Relaxed structures: Pt(111) on Sr-ended SrZrO3(010) (orthorhombic perovskite structure)

The metal film is strained to fit the substrate, and the learned potential PET-MAD placed it. DFT then relaxed the substrate's upper half and the film's two nearest planes, with the rest of the film rigid.

The substrate's slab alone (36 O, 12 Sr and 12 Zr atoms), relaxed in r2SCAN+rVV10:
60
Lattice="5.7761 5.8243 0 -11.5522 5.8243 0 0 0 26.838" pbc="T T F"
O -4.481 4.221 5.501
O 1.296 4.221 5.501
O -9.96 7.133 5.5
O -4.184 7.133 5.5
O 1.592 7.133 5.5
O -4.481 10.045 5.501
Zr -2.95 2.943 5.811
Zr 2.826 2.943 5.811
Zr -11.49 5.855 5.811
Zr -5.714 5.855 5.811
Zr 0.062 5.855 5.811
Zr -2.95 8.767 5.811
O -1.344 1.547 6.087
O -7.321 4.459 6.087
O -1.545 4.459 6.087
O 4.231 4.459 6.087
O -7.12 7.371 6.087
O -1.344 7.371 6.087
O -3.323 2.802 7.75
O 2.453 2.802 7.75
Sr -5.815 3.093 7.75
Sr -0.039 3.093 7.75
O -11.118 5.714 7.75
O -5.341 5.714 7.75
O 0.435 5.714 7.75
Sr -8.625 6.005 7.75
Sr -2.849 6.005 7.75
Sr 2.927 6.005 7.75
O -3.323 8.626 7.75
Sr -5.815 8.917 7.75
O -1.167 1.727 9.578
O -7.493 4.639 9.578
O -1.716 4.639 9.578
O 4.06 4.639 9.578
O -6.943 7.551 9.578
O -1.167 7.551 9.578
Zr -2.905 2.882 9.86
Zr -5.756 5.793 9.86
Zr 0.02 5.793 9.86
Zr -8.681 8.706 9.86
Zr -2.905 8.706 9.86
Zr -5.756 11.617 9.86
O -4.623 4.065 10.102
O 1.153 4.065 10.102
O -9.812 6.976 10.101
O -4.036 6.976 10.101
O 1.74 6.976 10.101
O -4.623 9.889 10.102
Sr -0.121 2.667 11.698
Sr -8.541 5.579 11.699
Sr -2.765 5.579 11.699
Sr 3.012 5.579 11.699
Sr -5.897 8.491 11.698
Sr -0.121 8.491 11.698
O -2.523 3.07 11.855
O -6.136 5.981 11.855
O -0.36 5.981 11.855
O 5.416 5.981 11.855
O -8.299 8.894 11.855
O -2.522 8.894 11.855

The strained film alone (60 Pt atoms), relaxed in r2SCAN+rVV10:
60
Lattice="5.7761 5.8243 0 -11.5522 5.8243 0 0 0 26.838" pbc="T T F"
Pt 0.739 2.217 14.112
Pt -1.957 2.994 14.112
Pt -4.652 3.77 14.112
Pt 2.664 4.159 14.112
Pt -7.348 4.547 14.112
Pt -0.032 4.935 14.112
Pt -10.043 5.324 14.112
Pt -2.727 5.712 14.112
Pt 4.589 6.1 14.112
Pt -5.423 6.488 14.112
Pt 1.894 6.877 14.112
Pt -8.118 7.265 14.112
Pt -0.802 7.653 14.112
Pt -3.497 8.43 14.112
Pt -6.193 9.206 14.112
Pt -0.83 1.866 16.373
Pt -3.526 2.643 16.373
Pt -6.221 3.419 16.373
Pt 1.095 3.808 16.373
Pt -1.6 4.584 16.373
Pt -4.296 5.361 16.373
Pt 3.02 5.749 16.373
Pt -6.991 6.137 16.373
Pt 0.325 6.526 16.373
Pt -9.687 6.914 16.373
Pt -2.371 7.302 16.373
Pt -5.066 8.079 16.373
Pt -7.762 8.855 16.373
Pt -3.141 10.02 16.373
Pt -5.836 10.797 16.373
Pt 0.314 0.713 18.601
Pt -2.382 1.489 18.601
Pt 2.239 2.654 18.601
Pt -0.456 3.431 18.601
Pt -3.152 4.207 18.601
Pt 4.165 4.596 18.601
Pt -5.847 4.984 18.601
Pt 1.469 5.372 18.601
Pt -8.543 5.761 18.601
Pt -1.226 6.149 18.601
Pt -3.922 6.926 18.601
Pt -6.617 7.702 18.601
Pt 0.699 8.09 18.601
Pt -1.997 8.867 18.601
Pt -4.692 9.643 18.601
Pt 0.699 2.266 20.867
Pt -1.997 3.043 20.867
Pt -4.692 3.819 20.867
Pt 2.624 4.207 20.867
Pt -7.388 4.596 20.867
Pt -0.071 4.984 20.867
Pt -10.083 5.372 20.867
Pt -2.767 5.761 20.867
Pt 4.55 6.149 20.867
Pt -5.462 6.537 20.867
Pt 1.854 6.925 20.867
Pt -8.158 7.314 20.867
Pt -0.841 7.702 20.867
Pt -3.537 8.479 20.867
Pt -6.232 9.255 20.867
